Relaxed structures: P63/mmc InSe(0001) on Fm-3m Rb2PbCl6(111)

3 cells of InSe(0001) on 1 of Rb2PbCl6(111), with [01-10] along [10-1]; the film is strained by +2.8% and +2.8% in the plane and −1.8% along its normal. The learned potential PET-MAD placed the film on the substrate, for up to three pairs of terminations. DFT then relaxed up to 6 Å on each side of the interface, with the rest of the substrate held and the rest of the film rigid, and the same atoms of each slab alone.

The interface (24 Cl, 18 In, 4 Pb, 8 Rb and 18 Se atoms), relaxed in r2SCAN+rVV10:
72
Lattice="7.1708 0 0 -3.5854 6.2101 0 0 0 60.48" pbc="T T F"
Cl 1.812 1.059 7.497
Cl 5.348 1.053 7.508
Cl 3.582 4.119 7.494
Rb 0.001 4.142 7.767
Pb 0.003 0.004 8.912
Cl -0.001 2.054 10.434
Cl -1.809 5.188 10.431
Cl 1.814 5.186 10.431
Rb 3.586 2.073 10.477
Rb 0 0 13.384
Cl 3.585 0.002 13.385
Cl 1.794 3.104 13.385
Cl 5.377 3.104 13.385
Pb 3.585 2.07 14.848
Cl 1.794 1.036 16.31
Cl 5.377 1.036 16.31
Rb 0 4.14 16.311
Cl 3.585 4.138 16.31
Cl 0 2.071 19.24
Rb 3.585 2.07 19.239
Cl -1.791 5.174 19.24
Cl 1.791 5.174 19.24
Pb 0 4.14 20.702
Rb 0 0 22.166
Cl -1.791 3.106 22.165
Cl 1.791 3.106 22.165
Cl 0 6.208 22.165
Cl 1.765 1.024 25.107
Cl 5.398 1.022 25.112
Rb 0.001 4.142 25.06
Cl 3.583 4.169 25.11
Pb -0.001 0.002 26.643
Rb 3.58 2.072 27.691
Cl -1.759 5.161 28.048
Cl 0 2.109 28.05
Cl 1.763 5.157 28.053
Se 0.001 4.142 31.148
Se 0.001 0.002 31.164
Se 3.587 2.072 31.219
In -1.161 2.072 32.368
In 2.375 4.17 32.367
In -1.21 6.185 32.367
In 2.392 0.001 35.16
In -1.194 2.074 35.16
In 2.389 4.142 35.16
Se 0 0.002 36.359
Se 3.586 2.072 36.359
Se 0 4.142 36.359
Se 2.399 0.007 39.457
Se -1.186 2.077 39.457
Se 2.399 4.147 39.457
In 0.008 0.006 40.663
In 3.593 2.076 40.663
In 0.008 4.147 40.663
In 0.004 0.01 43.461
In 3.59 2.08 43.461
In 0.004 4.15 43.461
Se 2.394 0.01 44.665
Se -1.191 2.08 44.665
Se 2.394 4.15 44.665
Se 0.005 0.004 47.765
Se 3.59 2.074 47.765
Se 0.005 4.144 47.765
In 2.395 0.004 48.966
In -1.19 2.074 48.966
In 2.395 4.144 48.966
In -1.183 2.068 51.768
In 2.402 4.138 51.768
In -1.183 6.208 51.768
Se 3.598 2.067 52.972
Se 0.013 4.136 52.972
Se -3.572 6.207 52.972

The strained slab of P63/mmc InSe(0001) alone (18 In and 18 Se atoms), relaxed in r2SCAN+rVV10:
36
Lattice="7.1708 0 0 -3.5854 6.2101 0 0 0 35.84" pbc="T T F"
Se 3.59 2.067 7.011
Se 0.004 4.138 7.011
Se -3.582 6.207 7.01
In -1.191 2.068 8.218
In 2.394 4.138 8.218
In -1.192 6.208 8.218
In 2.388 0.003 11.018
In -1.198 2.073 11.017
In 2.388 4.142 11.018
Se 7.168 0.003 12.217
Se 3.583 2.073 12.217
Se -0.002 4.143 12.217
Se 2.396 0.007 15.314
Se -1.189 2.077 15.314
Se 2.396 4.147 15.314
In 0.006 0.007 16.52
In 3.591 2.077 16.52
In 0.005 4.147 16.52
In 0.001 0.011 19.318
In 3.587 2.08 19.318
In 0.001 4.151 19.318
Se 2.392 0.01 20.522
Se -1.194 2.08 20.522
Se 2.392 4.151 20.522
Se 0.002 0.004 23.622
Se 3.588 2.074 23.622
Se 0.002 4.144 23.622
In 2.392 0.005 24.823
In -1.193 2.075 24.823
In 2.392 4.145 24.823
In -1.186 2.069 27.625
In 2.4 4.139 27.625
In -1.186 6.209 27.625
Se 3.596 2.067 28.83
Se 0.01 4.137 28.83
Se -3.575 6.207 28.83
